Relaxed structures: Pnma Sr3SiO(100) on Fm-3m YN(100)

1 cell of Sr3SiO(100) on 6 of YN(100), with [001] along [011]; the film is strained by +3.1% and −2.9% in the plane and +0.3% along its normal. The learned potential PET-MAD placed the film on the substrate, for up to three pairs of terminations. DFT then relaxed up to 6 Å on each side of the interface, with the rest of the substrate held and the rest of the film rigid, and the same atoms of each slab alone.

The interface (60 N, 14 O, 14 Si, 42 Sr and 60 Y atoms), relaxed in r2SCAN+rVV10:
190
Lattice="6.9108 0 0 0 10.3662 0 0 0 61.44" pbc="T T F"
Y 1.728 1.726 6.531
Y 5.183 1.726 6.531
Y 1.728 5.181 6.531
Y 5.183 5.181 6.531
Y 1.728 8.636 6.531
Y 5.183 8.636 6.531
N 3.451 3.452 6.568
N 6.906 3.452 6.568
N 3.451 6.907 6.568
N 6.906 6.907 6.568
N 3.451 10.363 6.568
N 6.906 10.363 6.568
Y 0.003 0 8.912
Y 3.459 0 8.912
N 1.723 1.727 8.895
N 5.178 1.727 8.895
Y 0.003 3.456 8.912
Y 3.459 3.456 8.912
N 1.723 5.182 8.895
N 5.178 5.182 8.895
Y 0.003 6.911 8.912
Y 3.459 6.911 8.912
N 1.723 8.638 8.895
N 5.178 8.638 8.895
N 0 0 11.365
N 3.455 0 11.365
Y 1.728 1.728 11.365
Y 5.183 1.728 11.365
N 0 3.455 11.365
N 3.455 3.455 11.365
Y 1.728 5.183 11.365
Y 5.183 5.183 11.365
N 0 6.911 11.365
N 3.455 6.911 11.365
Y 1.728 8.639 11.365
Y 5.183 8.639 11.365
Y 0 0 13.809
Y 3.455 0 13.809
N 1.728 1.728 13.809
N 5.183 1.728 13.809
Y 0 3.455 13.809
Y 3.455 3.455 13.809
N 1.728 5.183 13.809
N 5.183 5.183 13.809
Y 0 6.911 13.809
Y 3.455 6.911 13.809
N 1.728 8.639 13.809
N 5.183 8.639 13.809
N 0 0 16.252
N 3.455 0 16.252
Y 1.728 1.728 16.252
Y 5.183 1.728 16.252
N 0 3.455 16.252
N 3.455 3.455 16.252
Y 1.728 5.183 16.252
Y 5.183 5.183 16.252
N 0 6.911 16.252
N 3.455 6.911 16.252
Y 1.728 8.639 16.252
Y 5.183 8.639 16.252
Y 0 0 18.695
Y 3.455 0 18.695
N 1.728 1.728 18.695
N 5.183 1.728 18.695
Y 0 3.455 18.695
Y 3.455 3.455 18.695
N 1.728 5.183 18.695
N 5.183 5.183 18.695
Y 0 6.911 18.695
Y 3.455 6.911 18.695
N 1.728 8.639 18.695
N 5.183 8.639 18.695
N 0 0 21.139
N 3.455 0 21.139
Y 1.728 1.728 21.139
Y 5.183 1.728 21.139
N 0 3.455 21.139
N 3.455 3.455 21.139
Y 1.728 5.183 21.139
Y 5.183 5.183 21.139
N 0 6.911 21.139
N 3.455 6.911 21.139
Y 1.728 8.639 21.139
Y 5.183 8.639 21.139
Y 0 0 23.582
Y 3.455 0 23.582
N 1.728 1.728 23.582
N 5.183 1.728 23.582
Y 0 3.455 23.582
Y 3.455 3.455 23.582
N 1.728 5.183 23.582
N 5.183 5.183 23.582
Y 0 6.911 23.582
Y 3.455 6.911 23.582
N 1.728 8.639 23.582
N 5.183 8.639 23.582
Y 1.752 1.707 26.044
Y 5.165 1.707 26.032
N 6.907 3.452 26.029
Y 1.745 5.182 25.996
Y 5.176 5.182 25.98
N 6.906 6.913 26.028
Y 1.752 8.658 26.044
Y 5.165 8.659 26.03
N 0.024 0 26.083
N 3.436 0 26.061
N 3.466 3.456 26.059
N 3.466 6.909 26.058
Y 6.896 3.477 28.307
N 1.702 5.185 28.317
Y 6.896 6.889 28.305
N 5.188 1.715 28.369
Y 3.485 3.49 28.417
N 5.213 5.182 28.377
Y 3.485 6.876 28.412
N 5.189 8.651 28.368
Y 6.904 10.365 28.421
N 1.722 1.792 28.492
N 1.723 8.571 28.489
Y 3.493 10.364 28.627
Sr 1.573 2.471 31.134
Sr 1.574 7.856 31.131
Sr 5.908 5.163 31.925
O 6.421 2.638 32.405
O 6.423 7.686 32.401
Si 2.736 10.346 32.433
Si 2.73 5.162 32.535
Sr 6.242 10.345 32.515
Sr 4.354 2.521 33.785
Sr 4.354 7.803 33.786
Sr 0.855 2.922 34.414
Sr 0.857 7.4 34.411
Sr 2.566 10.345 35.801
Si 6.221 10.343 35.776
O 2.871 2.609 35.903
Sr 3.22 5.161 35.94
O 2.871 7.713 35.901
Si 6.357 5.162 36.14
Sr 4.767 2.255 37.487
Sr 4.766 8.066 37.485
Sr 1.312 2.881 37.866
Sr 1.309 7.441 37.862
Si 2.922 10.344 39.318
Sr 5.939 5.161 39.409
O 6.308 2.571 39.456
O 6.309 7.751 39.458
Sr 6.679 10.344 39.506
Si 2.785 5.162 39.594
Sr 4.395 8.063 41.047
Sr 4.395 2.258 41.052
Sr 0.939 2.884 41.431
Sr 0.941 7.437 41.426
Si 6.24 10.344 42.882
O 2.854 2.569 43.022
Sr 3.224 5.161 42.976
O 2.852 7.753 43.02
Sr 2.483 10.344 43.067
Si 6.377 5.16 43.161
Sr 4.767 2.255 44.616
Sr 4.766 8.066 44.614
Sr 1.312 2.881 44.995
Sr 1.309 7.441 44.991
Si 2.922 10.344 46.447
Sr 5.939 5.161 46.538
O 6.308 2.571 46.585
O 6.309 7.751 46.587
Sr 6.679 10.344 46.635
Si 2.785 5.162 46.723
Sr 4.395 2.258 48.181
Sr 4.395 8.063 48.177
Sr 0.939 2.884 48.56
Sr 0.941 7.437 48.555
Si 6.281 10.346 49.942
O 2.847 2.551 50.134
O 2.848 7.768 50.133
Sr 3.166 5.161 50.163
Sr 2.497 10.345 50.156
Si 6.422 5.16 50.288
Sr 4.868 2.309 51.592
Sr 4.868 8.012 51.59
Sr 1.384 2.751 52.262
Sr 1.385 7.568 52.261
Si 3.042 10.346 53.44
Si 3.047 5.153 53.595
Sr 6.283 5.164 53.629
O 6.174 2.516 53.66
O 6.173 7.798 53.659
Sr 6.652 10.345 53.818
Sr 4.138 2.518 54.973
Sr 4.138 7.803 54.973

The strained slab of Pnma Sr3SiO(100) alone (14 O, 14 Si and 42 Sr atoms), relaxed in r2SCAN+rVV10:
70
Lattice="6.9108 0 0 0 10.3662 0 0 0 38.4" pbc="T T F"
Sr 1.627 2.6 7.224
Sr 1.627 7.705 7.222
Sr 6.098 5.152 8.54
O 6.527 2.604 8.573
O 6.527 7.701 8.572
Si 2.717 10.335 8.64
Sr 6.392 10.335 8.627
Si 2.719 5.153 8.734
Sr 4.396 2.4 9.954
Sr 4.396 7.905 9.954
Sr 0.926 2.763 10.619
Sr 0.927 7.542 10.617
Si 6.272 10.335 11.932
O 2.938 2.575 12.081
Sr 3.242 5.152 12.07
O 2.938 7.729 12.08
Sr 2.636 10.336 12.075
Si 6.413 5.153 12.213
Sr 4.833 2.246 13.666
Sr 4.832 8.057 13.664
Sr 1.379 2.872 14.045
Sr 1.375 7.432 14.041
Si 2.989 10.335 15.497
O 6.375 2.562 15.635
Sr 6.005 5.152 15.588
O 6.376 7.742 15.637
Sr 6.746 10.335 15.685
Si 2.852 5.153 15.773
Sr 4.462 2.249 17.231
Sr 4.461 8.054 17.227
Sr 1.006 2.875 17.61
Sr 1.008 7.428 17.605
Si 6.307 10.335 19.061
O 2.921 2.56 19.201
Sr 3.291 5.152 19.155
O 2.918 7.744 19.199
Sr 2.55 10.335 19.246
Si 6.444 5.152 19.34
Sr 4.833 2.246 20.795
Sr 4.832 8.057 20.793
Sr 1.379 2.872 21.174
Sr 1.375 7.432 21.17
Si 2.989 10.335 22.626
Sr 6.005 5.152 22.717
O 6.375 2.562 22.764
O 6.376 7.742 22.766
Sr 6.746 10.335 22.814
Si 2.852 5.153 22.902
Sr 4.462 2.249 24.36
Sr 4.461 8.054 24.356
Sr 1.006 2.875 24.739
Sr 1.008 7.428 24.734
Si 6.347 10.337 26.121
O 2.914 2.542 26.313
Sr 3.232 5.152 26.342
O 2.915 7.759 26.312
Sr 2.564 10.336 26.335
Si 6.489 5.151 26.467
Sr 4.935 2.3 27.771
Sr 4.935 8.003 27.769
Sr 1.45 2.742 28.441
Sr 1.452 7.559 28.44
Si 3.108 10.337 29.619
O 6.24 2.507 29.839
Si 3.114 5.144 29.774
Sr 6.35 5.155 29.808
O 6.24 7.789 29.838
Sr 6.719 10.336 29.997
Sr 4.205 2.509 31.152
Sr 4.205 7.794 31.152
